Relaxed structures from a DFT study of the asymmetric 27.8° grain boundary (2 -8 7)/(-10 4 1) (Σ13) in fluorite AuAl2

They can include metastable forms and reference structures, such as a clean host or a free molecule. Learned potentials proposed many of the starting structures, and made any amorphous part.

A form of the boundary (210 Al and 105 Au atoms), relaxed in r2SCAN:
315
Lattice="11.2476 0 0.0048 -4.8204 17.3802 -0.0048 -3.5079 -4.04 29.2912" pbc="T T T"
Au -1.201 6.936 -0.001
Au 7.628 10.444 0.001
Al -3.629 13.057 0.043
Al 1.194 0.846 0.269
Al -1.218 9.527 0.337
Au 1.22 3.441 0.423
Al 1.197 6.041 0.463
Au 3.626 -0.043 0.647
Al -1.22 14.73 0.574
Al 3.651 2.565 0.743
Al 1.187 11.256 0.92
Al 3.591 7.758 1.047
Au 1.174 13.85 1.079
Al 1.201 16.451 1.157
Al 6.086 4.264 1.282
Au 3.602 10.346 1.315
Au 6.027 6.894 1.42
Al 3.603 12.95 1.382
Al 8.429 0.758 1.699
Au 8.489 3.362 1.796
Al 8.429 5.966 1.805
Al 6.006 9.469 1.765
Al 6.011 14.661 1.951
Au 10.834 -0.112 2.108
Al -0.357 2.52 2.258
Al -0.461 7.671 2.417
Al -2.874 11.178 2.375
Au -2.8 13.789 2.42
Al -2.825 16.38 2.421
Au -0.442 10.299 2.716
Al 2.034 4.155 2.79
Au 1.932 6.764 2.831
Al -0.402 12.909 2.912
Al 4.457 0.7 2.994
Al 4.345 5.839 3.025
Al 1.942 9.336 3.019
Au 4.514 3.273 3.075
Al 2.014 14.586 3.409
Au 6.83 -0.203 3.563
Al 6.96 2.37 3.613
Al 4.332 11.038 3.67
Au 4.41 13.655 3.722
Al 6.726 7.542 3.831
Al 4.4 16.269 3.914
Al 9.292 4.076 4.187
Au -2.097 6.671 4.151
Al 6.86 12.897 4.198
Au 6.724 10.193 4.283
Al 0.355 0.713 4.406
Al -2.083 9.32 4.432
Au 2.782 -0.186 4.721
Au 0.478 3.304 4.707
Al 0.346 5.898 4.723
Al -1.955 14.578 4.76
Al 2.908 2.353 4.914
Al 0.422 11.093 5.034
Al 2.713 7.328 5.225
Au 0.47 13.712 5.34
Al 0.309 16.312 5.289
Al 5.455 3.676 5.447
Au 5.061 6.259 5.401
Au 2.694 9.942 5.413
Al 2.816 12.595 5.486
Al 7.541 5.641 5.942
Al 5.043 9.012 5.877
Al 7.481 0.439 6.044
Al 5.216 14.453 6.061
Au 7.836 3.081 6.151
Au 9.879 -0.364 6.267
Al -1.481 7.497 6.412
Al -3.718 16.338 6.366
Al -1.082 2.188 6.498
Al 6.21 11.65 6.501
Au -1.073 10.014 6.72
Au -3.52 13.852 6.721
Al 3.569 4.727 6.894
Au 0.938 7.992 7.073
Au 4.105 2.209 7.312
Al 1.31 3.176 7.291
Al -3.701 9.33 7.26
Al -1.035 14.347 7.613
Al 1.851 14.286 7.552
Al 5.646 7.194 7.666
Au 4.039 12.865 7.711
Al 5.15 -0.308 7.831
Al -2.47 11.82 7.787
Al 1.536 5.78 8.036
Au 0.536 0.755 8.214
Al 6.69 2.037 8.227
Au -3.179 6.876 8.175
Al 3.179 8.323 8.184
Al 8.677 4.324 8.442
Al 4.785 10.5 8.496
Au -0.043 12.111 8.556
Au 7.634 -0.585 8.697
Al -4.933 13.185 8.86
Al -0.774 7.093 9.039
Al -3.435 15.725 8.956
Au 3.939 5.979 9.113
Al 2.915 0.923 9.179
Al 0.713 9.652 9.17
Al 4.576 3.513 9.537
Au -0.131 4.607 9.516
Au -4.088 10.784 9.519
Al 2.325 12.099 9.538
Al 3.83 14.592 9.72
Al -1.163 -0.282 9.839
Au -1.003 15.916 9.752
Al 6.405 5.912 9.952
Al -3.281 8.44 10.232
Al 0.583 2.269 10.292
Au 3.1 9.771 10.306
Au 7.048 3.456 10.353
Al -1.65 11.019 10.411
Al -0.145 13.597 10.633
Al 2.232 4.838 10.704
Al 6.22 -1.371 10.759
Au -5.022 14.825 10.756
Al 7.812 1.066 10.936
Al 3.921 7.461 11.146
Au -0.832 8.661 11.075
Au 3.002 2.435 11.28
Al -1.786 3.672 11.292
Al 5.529 9.864 11.3
Al -4.151 12.438 11.541
Au 2.265 13.694 11.605
Al -0.12 6.215 11.705
Al -2.559 14.935 11.66
Al 3.834 0.051 11.912
Au -1.055 1.253 12.001
Au 6.345 7.487 12.024
Al 1.507 8.802 12.098
Al 5.439 2.555 12.22
Al 3.102 11.35 12.356
Al 7.079 5.026 12.532
Au -1.729 12.596 12.453
Al 4.669 13.819 12.575
Al -0.173 -1.046 12.831
Au 2.256 6.387 12.776
Au 6.259 0.169 12.855
Al -2.465 7.667 12.877
Al 1.385 1.428 13.036
Al -0.892 10.218 13.174
Au 5.511 11.469 13.338
Al 3.031 3.966 13.383
Au -1.751 5.209 13.425
Al 0.681 12.728 13.431
Al 2.259 15.214 13.699
Au 2.262 -0.921 13.75
Al 4.68 6.522 13.774
Al 8.65 0.315 13.873
Al -0.988 2.822 14.117
Al 6.304 9.09 14.056
Au 1.526 10.381 14.158
Au 5.443 4.094 14.328
Al -3.314 11.626 14.307
Al 0.625 5.346 14.479
Al -1.74 14.116 14.57
Au -6.568 15.358 14.641
Al 4.66 -0.776 14.721
Al 2.294 7.994 14.812
Al 6.233 1.714 14.985
Au -2.524 9.246 14.964
Au 1.393 2.959 15.133
Al -3.385 4.25 15.236
Al 3.907 10.519 15.175
Al -5.731 13.025 15.418
Al -1.761 6.818 15.517
Au 0.658 14.261 15.541
Al 0.66 -1.874 15.592
Al 2.238 0.612 15.86
Au 4.67 8.131 15.866
Al -0.112 9.375 15.909
Au -2.592 1.871 15.953
Al 3.812 3.123 16.117
Al 1.534 11.912 16.256
Al 5.384 5.674 16.414
Au -3.34 13.172 16.437
Au 0.663 6.953 16.515
Al 3.092 14.386 16.46
Al -1.749 -0.478 16.716
Au 4.649 0.744 16.839
Al -4.16 8.315 16.76
Al -0.182 1.99 16.935
Al -2.52 10.785 17.071
Al 1.412 4.538 17.193
Au -3.425 5.853 17.267
Au 3.974 12.087 17.29
Al -0.915 13.289 17.379
Al 5.478 -1.595 17.631
Al 3.039 7.125 17.586
Au 0.654 -0.354 17.686
Al 7.07 0.902 17.751
Al -2.609 3.477 17.991
Al 4.705 9.668 18
Au -0.083 10.906 18.012
Al -1.002 5.879 18.145
Au 3.751 4.679 18.216
Al -4.893 12.275 18.355
Au 7.941 -1.485 18.535
Al -3.301 14.711 18.532
Al 0.688 8.502 18.588
Al 3.065 -0.256 18.658
Al 4.569 2.321 18.881
Au -4.128 9.884 18.938
Au -0.18 3.569 18.986
Al 2.336 11.072 18.999
Al 6.2 4.9 19.06
Al -3.486 7.428 19.34
Au 3.923 -2.576 19.539
Al 4.082 13.622 19.452
Al -0.911 -1.252 19.572
Al 0.594 1.241 19.753
Au 7.007 2.556 19.772
Au 3.05 8.733 19.776
Al -1.656 9.827 19.754
Al 2.206 3.688 20.121
Al 0.004 12.417 20.112
Au -1.02 7.361 20.178
Al 6.354 -2.385 20.335
Al 3.693 6.247 20.252
Al 7.853 0.155 20.432
Au -4.715 13.925 20.595
Au 2.963 1.229 20.735
Al -1.866 2.84 20.796
Al -5.757 9.017 20.85
Al -0.26 5.017 21.107
Au 6.098 6.464 21.116
Al -3.771 11.304 21.065
Au 2.384 12.585 21.077
Al 1.383 7.561 21.256
Al 5.39 1.521 21.504
Al -2.231 13.648 21.46
Au -1.119 0.475 21.58
Al -2.726 6.146 21.625
Al 3.954 -1.007 21.678
Al 1.069 -0.946 21.74
Al 6.62 4.01 22.031
Al 1.609 10.164 22
Au -1.185 11.131 21.979
Au 1.981 5.348 22.219
Al -0.649 8.613 22.397
Au 6.439 -0.512 22.57
Au 3.992 3.326 22.572
Al -3.29 1.691 22.791
Al 4.001 11.152 22.793
Al 6.637 -2.998 22.926
Al 4.4 5.843 22.88
Au -6.96 13.704 23.024
Au -4.917 10.26 23.14
Al -2.297 -1.112 23.23
Al -4.562 12.901 23.247
Al -4.621 7.699 23.35
Al -2.123 4.328 23.414
Al 0.103 0.745 23.805
Al -2.535 9.664 23.844
Au 0.225 3.398 23.878
Au -2.141 7.082 23.89
Al 2.611 -2.972 24.002
Au 2.449 -0.372 23.951
Al 0.206 6.012 24.066
Al 2.497 2.247 24.257
Al 0.011 10.987 24.377
Al 4.874 -1.238 24.531
Al 2.573 7.442 24.568
Au 2.441 10.037 24.584
Au 0.137 13.527 24.57
Al 5.002 4.02 24.859
Al 2.564 12.627 24.885
Au -3.805 3.148 25.008
Al -3.94 0.443 25.093
Au 5.016 6.669 25.14
Al -6.373 9.264 25.104
Al -1.481 -2.928 25.378
Al -3.807 5.798 25.46
Au -1.491 -0.315 25.569
Al -1.413 2.303 25.621
Al -4.04 10.971 25.678
Au -3.911 13.543 25.728
Al 0.905 -1.245 25.882
Au -1.595 10.068 26.216
Al 0.977 4.004 26.273
Al -1.426 7.501 26.266
Al -1.538 12.64 26.298
Al 3.322 0.431 26.379
Au 0.987 6.576 26.46
Al 0.886 9.185 26.501
Au 3.361 3.042 26.575
Al 5.744 -3.04 26.87
Au 5.72 -0.449 26.871
Al 5.793 2.162 26.916
Al 3.38 5.669 26.875
Al 3.276 10.821 27.034
Au -7.915 13.452 27.184
Al -3.092 -1.321 27.341
Al -3.086 3.871 27.526
Al -5.51 7.374 27.487
Au -5.569 9.978 27.495
Al -5.509 12.582 27.592
Al -0.684 0.39 27.909
Au -3.108 6.446 27.872
Au -0.682 2.994 27.976
Al -3.167 9.077 28.009
Al 1.719 -3.111 28.134
Au 1.745 -0.51 28.212
Al -0.671 5.582 28.245
Al 1.732 2.084 28.371
Al -0.732 10.775 28.548
Au -0.707 13.384 28.644
Al 4.14 -1.389 28.717
Al 1.722 7.299 28.828
Au 1.7 9.9 28.869
Al 4.137 3.813 28.954
Al 1.725 12.495 29.022
Al -4.699 0.283 29.243
